Relaxed structures: Fm-3m Al(111) on P63/mmc Nb4AlC3(0001)

9 cells of Al(111) on 7 of Nb4AlC3(0001), with [01-1] along [5-4-10]; the film is strained by −1.7% and −1.7% in the plane and +1.5% along its normal. The learned potential PET-MAD placed the film on the substrate, for up to three pairs of terminations. DFT then relaxed up to 6 Å on each side of the interface, with the rest of the substrate held and the rest of the film rigid, and the same atoms of each slab alone.

The interface (Al61C21Nb28), relaxed in r2SCAN+rVV10:
110
Lattice="-1.5676 8.1457 0 -6.2706 -5.4305 0 0 0 38.4" pbc="T T F"
Al -6.266 -1.813 7.287
Al -3.13 -1.813 7.287
Al -4.698 0.902 7.287
Al -1.562 0.902 7.287
Al -6.266 3.617 7.287
Al -3.13 3.617 7.287
Al -1.562 6.332 7.287
Nb -4.705 -2.714 9.495
Nb -6.273 0.001 9.495
Nb -3.138 0.001 9.495
Nb -0.002 0.001 9.495
Nb -4.705 2.716 9.495
Nb -1.57 2.716 9.495
Nb -3.138 5.431 9.495
C -6.272 -3.621 10.67
C -4.705 -0.905 10.67
C -1.57 -0.905 10.67
C -6.272 1.81 10.67
C -3.137 1.81 10.67
C -4.705 4.525 10.67
C -1.57 4.525 10.67
Nb -6.273 -1.81 11.97
Nb -3.138 -1.81 11.97
Nb -4.705 0.906 11.97
Nb -1.57 0.906 11.97
Nb -6.273 3.621 11.97
Nb -3.138 3.621 11.97
Nb -1.57 6.336 11.97
C -4.706 -2.717 13.299
C -6.273 -0.008 13.299
C -3.139 -0.002 13.304
C -0.003 -0.002 13.298
C -4.706 2.714 13.3
C -1.575 2.715 13.3
C -3.136 5.431 13.299
Nb -6.278 -3.615 14.641
Nb -1.572 -0.906 14.647
Nb -6.274 1.806 14.642
Nb -3.14 1.813 14.647
Nb -4.702 4.528 14.643
Nb -1.572 4.528 14.631
Nb -4.703 -0.901 14.65
C -6.262 -1.821 15.926
C -3.124 -1.796 15.948
C -4.699 0.892 15.947
C -1.581 0.916 15.94
C -6.272 3.619 15.889
C -3.152 3.621 15.932
C -1.56 6.355 15.928
Nb -6.266 -5.382 17.098
Nb -4.67 -2.746 17.096
Nb -6.295 -0.033 17.114
Nb -3.129 0.006 17.147
Nb -4.749 2.696 17.102
Nb -1.585 2.758 17.118
Nb -3.095 5.436 17.116
Al -6.286 3.627 19.427
Al -1.577 4.526 19.428
Al -5.319 -1.667 19.499
Al -5.654 1.062 19.517
Al -0.992 1.616 19.507
Al -3.501 2.695 19.515
Al -4.394 5.467 19.505
Al -2.203 7.107 19.498
Al -3.16 0 19.864
Al -5.764 -3.296 21.803
Al -6.785 2.132 21.8
Al -4.705 3.971 21.798
Al -3.676 -1.505 21.91
Al -6.273 -0.587 21.852
Al -1.548 0.331 21.923
Al -4.184 1.26 21.91
Al -2.09 3.059 21.869
Al -2.606 5.761 21.871
Al -6.248 -4.739 24.18
Al -4.158 -2.929 24.18
Al -6.771 -2.024 24.18
Al -2.068 -1.119 24.18
Al -4.681 -0.214 24.18
Al -7.294 0.691 24.18
Al -2.591 1.596 24.18
Al -5.203 2.501 24.18
Al -3.113 4.312 24.18
Al -5.203 -1.722 26.511
Al -3.113 0.088 26.511
Al -5.726 0.993 26.511
Al -1.023 1.898 26.511
Al -3.636 2.803 26.511
Al -6.249 3.708 26.511
Al -1.546 4.613 26.511
Al -4.158 5.518 26.511
Al -2.068 7.328 26.511
Al -5.723 -3.231 28.837
Al -3.632 -1.42 28.837
Al -6.245 -0.515 28.837
Al -1.542 0.39 28.837
Al -4.155 1.295 28.837
Al -6.768 2.2 28.837
Al -2.065 3.105 28.837
Al -4.677 4.01 28.837
Al -2.587 5.82 28.837
Al -6.247 -4.744 31.179
Al -4.157 -2.934 31.179
Al -6.77 -2.029 31.179
Al -2.067 -1.124 31.179
Al -4.68 -0.219 31.179
Al -7.293 0.686 31.179
Al -2.59 1.591 31.179
Al -5.202 2.496 31.179
Al -3.112 4.306 31.179

The strained slab of Fm-3m Al(111) alone (Al54), relaxed in r2SCAN+rVV10:
54
Lattice="-1.5676 8.1457 0 -6.2706 -5.4305 0 0 0 25.6" pbc="T T F"
Al -5.272 -1.845 6.941
Al -3.182 -0.035 6.941
Al -5.795 0.87 6.941
Al -1.092 1.775 6.941
Al -3.705 2.68 6.941
Al -6.318 3.585 6.941
Al -1.615 4.491 6.941
Al -4.227 5.396 6.941
Al -2.137 7.206 6.941
Al -5.783 -3.32 9.311
Al -3.693 -1.51 9.311
Al -6.305 -0.605 9.311
Al -1.602 0.3 9.311
Al -4.215 1.206 9.311
Al -6.828 2.111 9.311
Al -2.125 3.016 9.311
Al -4.738 3.921 9.311
Al -2.647 5.731 9.311
Al -6.294 -4.797 11.634
Al -4.203 -2.987 11.634
Al -6.816 -2.082 11.634
Al -2.113 -1.177 11.634
Al -4.726 -0.272 11.634
Al -7.339 0.633 11.634
Al -2.636 1.538 11.634
Al -5.248 2.443 11.634
Al -3.158 4.253 11.634
Al -5.248 -1.78 13.966
Al -3.158 0.03 13.966
Al -5.771 0.935 13.966
Al -1.068 1.84 13.966
Al -3.681 2.745 13.966
Al -6.294 3.65 13.966
Al -1.591 4.555 13.966
Al -4.203 5.46 13.966
Al -2.113 7.27 13.966
Al -5.768 -3.289 16.291
Al -3.677 -1.478 16.291
Al -6.29 -0.573 16.291
Al -1.587 0.332 16.291
Al -4.2 1.237 16.291
Al -6.813 2.142 16.291
Al -2.11 3.047 16.291
Al -4.723 3.952 16.291
Al -2.632 5.762 16.291
Al -6.293 -4.802 18.633
Al -4.202 -2.992 18.633
Al -6.815 -2.087 18.633
Al -2.112 -1.182 18.633
Al -4.725 -0.277 18.633
Al -7.338 0.628 18.633
Al -2.635 1.533 18.633
Al -5.247 2.438 18.633
Al -3.157 4.248 18.633
